Relaxed surfaces of TiW3 (Immm)

Miller indices refer to the conventional cell with roughly a = 3.2 Å, b = 4.5 Å, c = 9.1 Å. A slab's termination, or an adsorbate's site, needn't be the most stable one. Unless it was free, the lattice is the bulk crystal's, which may come from another functional.

A (001) slab (2 Ti and 6 W atoms), relaxed in RPBE with the first 4 atoms held:
8
Lattice="3.1872 0 0 0 4.4978 0 0 0 21.6129" pbc="T T F"
W 1.594 0 6.21
W 0 2.249 6.285
Ti 0 0 8.447
W 1.594 2.249 8.447
W 0 2.249 10.693
W 1.594 0 10.763
W 0 0 12.895
Ti 1.594 2.249 12.964

A (001) slab (2 Ti and 6 W atoms), relaxed in RPBE with the first 4 atoms held:
8
Lattice="3.1872 0 0 0 4.4978 0 0 0 21.6129" pbc="T T F"
W 0 0 6.218
Ti 1.594 2.249 6.162
W 1.594 0 8.339
W 0 2.249 8.447
Ti 0 0 10.675
W 1.594 2.249 10.679
W 0 2.249 12.839
W 1.594 0 12.914

A (001) slab with H added as an adsorbate (1 H, 8 Ti and 24 W atoms), relaxed in RPBE with the first 16 atoms held:
33
Lattice="6.3744 4.4978 0 -6.3744 4.4978 0 0 0 21.6129" pbc="T T F"
W -4.781 4.498 6.21
W -1.594 4.498 6.21
W 1.594 4.498 6.21
W 4.781 4.498 6.21
W -3.187 2.249 6.285
W 0 2.249 6.285
W 3.187 2.249 6.285
W 0 6.747 6.285
Ti 0 0 8.447
W -1.594 2.249 8.447
W 1.594 2.249 8.447
Ti -3.187 4.498 8.447
Ti 0 4.498 8.447
Ti 3.187 4.498 8.447
W -1.594 6.747 8.447
W 1.594 6.747 8.447
W 0 2.248 10.695
W -3.185 6.743 10.693
W 0 6.738 10.702
W 3.185 6.743 10.693
W -4.783 4.498 10.762
W -1.596 4.492 10.763
W 1.596 4.492 10.763
W 4.783 4.498 10.762
W 0 4.43 12.893
W -3.186 4.502 12.884
W 3.186 4.502 12.884
W 0 8.984 12.886
Ti -1.617 2.244 12.972
Ti 1.617 2.244 12.972
Ti -1.567 6.73 12.991
Ti 1.567 6.73 12.991
H 0 7.504 14.074

A (001) slab with H added as an adsorbate (1 H, 8 Ti and 24 W atoms), relaxed in RPBE with the first 16 atoms held:
33
Lattice="6.3744 4.4978 0 -6.3744 4.4978 0 0 0 21.6129" pbc="T T F"
W -4.781 4.498 6.21
W -1.594 4.498 6.21
W 1.594 4.498 6.21
W 4.781 4.498 6.21
W -3.187 2.249 6.285
W 0 2.249 6.285
W 3.187 2.249 6.285
W 0 6.747 6.285
Ti 0 0 8.447
W -1.594 2.249 8.447
W 1.594 2.249 8.447
Ti -3.187 4.498 8.447
Ti 0 4.498 8.447
Ti 3.187 4.498 8.447
W -1.594 6.747 8.447
W 1.594 6.747 8.447
W -0.003 2.251 10.697
W 3.19 2.251 10.697
W 0.004 6.748 10.695
W 3.183 6.748 10.695
W -4.781 4.505 10.765
W -1.593 4.502 10.755
W 1.594 4.495 10.763
W 4.78 4.502 10.755
W 0.002 0.015 12.914
W -3.189 4.513 12.914
W -0.031 4.497 12.895
W 3.218 4.497 12.895
Ti -1.61 2.249 12.966
Ti 1.594 2.295 12.968
Ti -1.577 6.747 12.966
Ti 1.594 6.711 12.959
H -4.781 3.985 13.974

A (001) slab with S added as an adsorbate (1 S, 8 Ti and 24 W atoms), relaxed in RPBE with the first 16 atoms held:
33
Lattice="6.3744 4.4978 0 -6.3744 4.4978 0 0 0 21.6129" pbc="T T F"
W -4.781 4.498 6.21
W -1.594 4.498 6.21
W 1.594 4.498 6.21
W 4.781 4.498 6.21
W -3.187 2.249 6.285
W 0 2.249 6.285
W 3.187 2.249 6.285
W 0 6.747 6.285
Ti 0 0 8.447
W -1.594 2.249 8.447
W 1.594 2.249 8.447
Ti -3.187 4.498 8.447
Ti 0 4.498 8.447
Ti 3.187 4.498 8.447
W -1.594 6.747 8.447
W 1.594 6.747 8.447
W 0.004 2.242 10.699
W -3.191 2.255 10.698
W -1.579 4.497 10.729
W 4.766 4.497 10.729
W -3.192 6.74 10.699
W 0.004 6.753 10.698
W -4.781 4.497 10.771
W 1.594 4.498 10.781
Ti -1.597 2.25 12.938
W -3.113 4.501 12.922
W -0.005 4.497 12.888
W 3.192 4.497 12.888
W 6.3 4.501 12.922
Ti -1.591 6.748 12.938
Ti 1.594 2.236 13.033
Ti 1.594 6.759 13.031
S -4.781 4.486 14.646

A (001) slab with S added as an adsorbate (1 S, 8 Ti and 24 W atoms), relaxed in RPBE with the first 16 atoms held:
33
Lattice="6.3744 4.4978 0 -6.3744 4.4978 0 0 0 21.6129" pbc="T T F"
W 0 0 6.218
Ti -1.594 2.249 6.162
Ti 1.594 2.249 6.162
W -3.187 4.498 6.218
W 0 4.498 6.218
W 3.187 4.498 6.218
Ti -1.594 6.747 6.162
Ti 1.594 6.747 6.162
W -4.781 4.498 8.339
W -1.594 4.498 8.339
W 1.594 4.498 8.339
W 4.781 4.498 8.339
W -3.187 2.249 8.447
W 0 2.249 8.447
W 3.187 2.249 8.447
W 0 6.747 8.447
Ti 0.037 4.497 10.642
Ti 6.337 4.498 10.642
W 1.6 2.24 10.686
W -1.6 2.258 10.685
Ti -3.188 4.498 10.684
Ti 3.187 4.498 10.69
W -1.6 6.738 10.685
W 1.599 6.756 10.685
W -0.002 2.247 12.825
W 0.001 6.745 12.824
W -3.187 2.269 12.891
W -4.913 4.497 12.905
W -1.463 4.498 12.904
W 1.622 4.499 12.907
W 4.751 4.5 12.907
W -3.187 6.731 12.89
S -3.188 4.483 14.57
